Relaxed surfaces of ReN (Pm-3m)

Miller indices refer to the conventional cell with roughly a = 4.0 Å. A slab's termination, or an adsorbate's site, needn't be the most stable one. Unless it was free, the lattice is the bulk crystal's, which may come from another functional.

A (100) slab (9 N and 9 Re atoms), relaxed in RPBE with the first 9 atoms held:
18
Lattice="4.0755 0 0 0 4.0755 0 0 0 24.7087" pbc="T T F"
N 0 0 5.8
Re 2.038 0 6.059
Re 0 2.038 6.059
N 2.038 0 7.97
N 0 2.038 7.97
Re 2.038 2.038 8.026
N 0 0 10.085
Re 2.038 0 10.085
Re 0 2.038 10.085
N 2.038 0 12.091
N 0 2.038 12.091
Re 2.038 2.038 12.069
N 0 0 14.139
Re 2.038 0 14.214
Re 0 2.038 14.214
Re 2.038 2.038 16.107
N 2.038 0 16.187
N 0 2.038 16.187

A (100) slab (9 N and 9 Re atoms), relaxed in RPBE with the first 9 atoms held:
18
Lattice="4.0755 0 0 0 4.0755 0 0 0 24.7087" pbc="T T F"
N 2.038 0 5.991
N 0 2.038 5.991
Re 2.038 2.038 6.067
N 0 0 8.038
Re 2.038 0 7.965
Re 0 2.038 7.965
N 2.038 0 10.085
N 0 2.038 10.085
Re 2.038 2.038 10.085
N 0 0 12.13
Re 2.038 0 12.077
Re 0 2.038 12.077
N 2.038 0 14.219
N 0 2.038 14.219
Re 2.038 2.038 14.157
Re 2.038 0 16.125
Re 0 2.038 16.125
N 0 0 16.387

A (100) slab with H added as an adsorbate (1 H, 36 N and 36 Re atoms), relaxed in RPBE with the first 36 atoms held:
73
Lattice="8.1509 0 0 0 8.1509 0 0 0 24.7087" pbc="T T F"
N 0 0 5.8
N 4.075 0 5.8
N 0 4.075 5.8
N 4.075 4.075 5.8
Re 2.038 0 6.059
Re 6.113 0 6.059
Re 0 2.038 6.059
Re 4.075 2.038 6.059
Re 2.038 4.075 6.059
Re 6.113 4.075 6.059
Re 0 6.113 6.059
Re 4.075 6.113 6.059
N 2.038 0 7.97
N 6.113 0 7.97
N 0 2.038 7.97
Re 2.038 2.038 8.026
N 4.075 2.038 7.97
Re 6.113 2.038 8.026
N 2.038 4.075 7.97
N 6.113 4.075 7.97
N 0 6.113 7.97
Re 2.038 6.113 8.026
N 4.075 6.113 7.97
Re 6.113 6.113 8.026
N 0 0 10.085
Re 2.038 0 10.085
N 4.075 0 10.085
Re 6.113 0 10.085
Re 0 2.038 10.085
Re 4.075 2.038 10.085
N 0 4.075 10.085
Re 2.038 4.075 10.085
N 4.075 4.075 10.085
Re 6.113 4.075 10.085
Re 0 6.113 10.085
Re 4.075 6.113 10.085
N 2.037 0.002 12.09
N 6.113 0.001 12.091
N 0.001 2.038 12.09
Re 2.036 2.038 12.065
N 4.073 2.038 12.09
Re 6.114 2.038 12.068
N 2.037 4.074 12.09
N 6.113 4.075 12.091
N 0.001 6.113 12.091
Re 2.036 6.113 12.068
N 4.074 6.113 12.091
Re 6.114 6.113 12.061
N 0 0.001 14.142
N 4.074 0.001 14.141
N 0 4.074 14.142
N 4.074 4.075 14.141
Re 2.037 0.009 14.223
Re 0.009 2.038 14.227
Re 4.067 2.038 14.219
Re 2.037 4.066 14.223
Re 6.113 4.081 14.214
Re 4.081 6.113 14.213
Re 8.145 6.113 14.215
Re 6.113 8.145 14.214
Re 2.039 2.038 16.149
Re 6.109 2.038 16.099
Re 2.039 6.113 16.099
Re 6.112 6.113 16.108
N 4.088 2.038 16.188
N 8.135 2.038 16.19
N 2.038 4.089 16.189
N 6.112 4.077 16.182
N 4.076 6.113 16.181
N 8.149 6.113 16.181
N 2.038 8.137 16.189
N 6.112 8.15 16.182
H 2.039 2.038 17.83

A (100) slab with H added as an adsorbate (1 H, 36 N and 36 Re atoms), relaxed in RPBE with the first 36 atoms held:
73
Lattice="8.1509 0 0 0 8.1509 0 0 0 24.7087" pbc="T T F"
N 0 0 5.8
N 4.075 0 5.8
N 0 4.075 5.8
N 4.075 4.075 5.8
Re 2.038 0 6.059
Re 6.113 0 6.059
Re 0 2.038 6.059
Re 4.075 2.038 6.059
Re 2.038 4.075 6.059
Re 6.113 4.075 6.059
Re 0 6.113 6.059
Re 4.075 6.113 6.059
N 2.038 0 7.97
N 6.113 0 7.97
N 0 2.038 7.97
Re 2.038 2.038 8.026
N 4.075 2.038 7.97
Re 6.113 2.038 8.026
N 2.038 4.075 7.97
N 6.113 4.075 7.97
N 0 6.113 7.97
Re 2.038 6.113 8.026
N 4.075 6.113 7.97
Re 6.113 6.113 8.026
N 0 0 10.085
Re 2.038 0 10.085
N 4.075 0 10.085
Re 6.113 0 10.085
Re 0 2.038 10.085
Re 4.075 2.038 10.085
N 0 4.075 10.085
Re 2.038 4.075 10.085
N 4.075 4.075 10.085
Re 6.113 4.075 10.085
Re 0 6.113 10.085
Re 4.075 6.113 10.085
N 0 2.025 12.104
Re 2.008 2.01 12.066
N 4.075 2.026 12.096
Re 6.143 2.01 12.066
N 2.02 4.072 12.091
N 6.131 4.072 12.091
N 0 6.121 12.094
Re 2.004 6.141 12.06
N 4.075 6.116 12.097
Re 6.147 6.141 12.06
N 2.025 8.148 12.09
N 6.126 8.148 12.09
Re 4.075 2.044 14.091
N 4.075 4.066 14.098
Re 4.075 6.095 14.135
N 4.075 8.145 14.126
Re 0 1.987 14.197
N 0 4.037 14.157
Re 2.022 4.087 14.159
Re 6.129 4.087 14.159
N 0 8.135 14.168
Re 2.057 0.018 14.274
Re 6.094 0.018 14.274
Re 0 6.112 14.275
Re 2.163 2.111 16.103
Re 5.988 2.111 16.103
Re 2.093 6.07 16.101
Re 6.058 6.07 16.101
N 2.081 0.005 16.191
N 6.07 0.005 16.191
N 4.075 2.079 16.234
N 2.052 4.071 16.192
N 6.099 4.071 16.192
N 0 6.103 16.199
N 4.075 6.088 16.185
N 0 1.907 16.308
H 0 0.927 16.62

A (100) slab with N added as an adsorbate (37 N and 36 Re atoms), relaxed in RPBE with the first 36 atoms held:
73
Lattice="8.1509 0 0 0 8.1509 0 0 0 24.7087" pbc="T T F"
N 2.038 0 5.991
N 6.113 0 5.991
N 0 2.038 5.991
N 4.075 2.038 5.991
N 2.038 4.075 5.991
N 6.113 4.075 5.991
N 0 6.113 5.991
N 4.075 6.113 5.991
Re 2.038 2.038 6.067
Re 6.113 2.038 6.067
Re 2.038 6.113 6.067
Re 6.113 6.113 6.067
N 0 0 8.038
Re 2.038 0 7.965
N 4.075 0 8.038
Re 6.113 0 7.965
Re 0 2.038 7.965
Re 4.075 2.038 7.965
N 0 4.075 8.038
Re 2.038 4.075 7.965
N 4.075 4.075 8.038
Re 6.113 4.075 7.965
Re 0 6.113 7.965
Re 4.075 6.113 7.965
N 2.038 0 10.085
N 6.113 0 10.085
N 0 2.038 10.085
Re 2.038 2.038 10.085
N 4.075 2.038 10.085
Re 6.113 2.038 10.085
N 2.038 4.075 10.085
N 6.113 4.075 10.085
N 0 6.113 10.085
Re 2.038 6.113 10.085
N 4.075 6.113 10.085
Re 6.113 6.113 10.085
Re 2.039 0.006 12.093
Re 6.115 0.007 12.074
Re 0.006 2.039 12.093
Re 4.07 2.039 12.091
Re 2.039 4.07 12.091
N 4.079 4.079 12.129
Re 6.115 4.07 12.073
N 8.15 4.078 12.13
Re 0.007 6.115 12.074
Re 4.07 6.115 12.073
N 4.078 8.15 12.13
N 8.15 8.15 12.13
Re 2.035 2.035 13.981
N 2.039 0.003 14.244
N 6.113 0.003 14.208
N 0.003 2.039 14.244
N 4.07 2.039 14.242
Re 6.11 2.038 14.164
N 2.039 4.07 14.242
N 6.114 4.073 14.209
N 0.003 6.113 14.208
Re 2.038 6.11 14.164
N 4.073 6.114 14.209
Re 6.111 6.111 14.228
Re 6.122 0.011 16.111
Re 6.122 4.058 16.113
Re 0.011 6.122 16.111
Re 4.058 6.122 16.113
Re 2.047 0.088 16.172
Re 0.088 2.047 16.172
Re 3.99 2.047 16.167
Re 2.047 3.99 16.167
N 4.099 4.099 16.401
N 8.142 4.101 16.404
N 4.101 8.142 16.404
N 8.14 8.14 16.406
N 2.02 2.02 17.214

A (100) slab with N added as an adsorbate (37 N and 36 Re atoms), relaxed in RPBE with the first 36 atoms held:
73
Lattice="8.1509 0 0 0 8.1509 0 0 0 24.7087" pbc="T T F"
N 0 0 5.8
N 4.075 0 5.8
N 0 4.075 5.8
N 4.075 4.075 5.8
Re 2.038 0 6.059
Re 6.113 0 6.059
Re 0 2.038 6.059
Re 4.075 2.038 6.059
Re 2.038 4.075 6.059
Re 6.113 4.075 6.059
Re 0 6.113 6.059
Re 4.075 6.113 6.059
N 2.038 0 7.97
N 6.113 0 7.97
N 0 2.038 7.97
Re 2.038 2.038 8.026
N 4.075 2.038 7.97
Re 6.113 2.038 8.026
N 2.038 4.075 7.97
N 6.113 4.075 7.97
N 0 6.113 7.97
Re 2.038 6.113 8.026
N 4.075 6.113 7.97
Re 6.113 6.113 8.026
N 0 0 10.085
Re 2.038 0 10.085
N 4.075 0 10.085
Re 6.113 0 10.085
Re 0 2.038 10.085
Re 4.075 2.038 10.085
N 0 4.075 10.085
Re 2.038 4.075 10.085
N 4.075 4.075 10.085
Re 6.113 4.075 10.085
Re 0 6.113 10.085
Re 4.075 6.113 10.085
Re 2.038 6.113 12.049
N 6.113 0 12.075
N 0 2.038 12.076
Re 2.037 2.038 12.093
N 4.075 2.038 12.075
Re 6.113 2.038 12.093
N 2.038 4.079 12.089
N 6.113 4.076 12.076
N 0.003 6.113 12.089
N 4.072 6.113 12.089
Re 6.114 6.113 12.093
N 2.038 8.148 12.089
N 4.077 0.002 14.145
N 8.149 0.002 14.145
N 4.077 4.073 14.145
N 8.149 4.073 14.146
Re 0.009 2.038 14.237
Re 4.066 2.038 14.236
Re 2.037 4.09 14.223
Re 6.113 4.084 14.237
Re 0.015 6.113 14.223
Re 4.061 6.113 14.222
Re 2.037 8.136 14.222
Re 6.113 8.142 14.236
Re 2.038 2.037 16.094
Re 2.038 6.114 16.113
Re 6.113 6.113 16.094
N 2.038 0.007 16.193
N 6.113 0.034 16.154
N 4.109 2.037 16.154
N 8.116 2.037 16.155
N 6.113 4.04 16.155
N 2.038 4.068 16.193
N 4.083 6.113 16.193
N 8.143 6.113 16.193
Re 6.113 2.037 16.722
N 6.112 2.037 18.394

A (100) slab (36 N and 36 Re atoms), relaxed in RPBE with the first 36 atoms held:
72
Lattice="8.1509 0 0 0 8.1509 0 0 0 24.7087" pbc="T T F"
N 2.038 0 5.991
N 6.113 0 5.991
N 0 2.038 5.991
N 4.075 2.038 5.991
N 2.038 4.075 5.991
N 6.113 4.075 5.991
N 0 6.113 5.991
N 4.075 6.113 5.991
Re 2.038 2.038 6.067
Re 6.113 2.038 6.067
Re 2.038 6.113 6.067
Re 6.113 6.113 6.067
N 0 0 8.038
Re 2.038 0 7.965
N 4.075 0 8.038
Re 6.113 0 7.965
Re 0 2.038 7.965
Re 4.075 2.038 7.965
N 0 4.075 8.038
Re 2.038 4.075 7.965
N 4.075 4.075 8.038
Re 6.113 4.075 7.965
Re 0 6.113 7.965
Re 4.075 6.113 7.965
N 2.038 0 10.085
N 6.113 0 10.085
N 0 2.038 10.085
Re 2.038 2.038 10.085
N 4.075 2.038 10.085
Re 6.113 2.038 10.085
N 2.038 4.075 10.085
N 6.113 4.075 10.085
N 0 6.113 10.085
Re 2.038 6.113 10.085
N 4.075 6.113 10.085
Re 6.113 6.113 10.085
Re 6.113 0.03 12.075
Re 4.079 2.038 12.078
Re 8.148 2.038 12.078
Re 6.113 4.045 12.075
Re 2.038 4.079 12.078
N 4.077 4.077 12.129
N 8.149 4.077 12.129
Re 0.03 6.113 12.075
Re 4.045 6.113 12.075
Re 2.038 8.148 12.078
N 4.077 8.149 12.129
N 8.149 8.149 12.129
Re 2.038 2.038 13.985
N 2.038 0.019 14.246
N 6.113 -0.001 14.219
N 0.019 2.038 14.246
N 4.056 2.037 14.247
Re 6.113 2.038 14.215
N 2.037 4.056 14.247
N 6.113 4.076 14.22
N -0.001 6.113 14.219
Re 2.038 6.113 14.215
N 4.076 6.113 14.22
Re 6.113 6.113 14.202
Re 6.113 0.036 16.129
Re 4.133 2.037 16.146
Re 8.093 2.037 16.145
Re 6.113 4.039 16.129
Re 2.037 4.133 16.146
Re 0.036 6.113 16.129
Re 4.039 6.113 16.129
Re 2.037 8.093 16.145
N 0.004 0.004 16.419
N 4.071 0.004 16.421
N 0.004 4.071 16.421
N 4.071 4.071 16.42
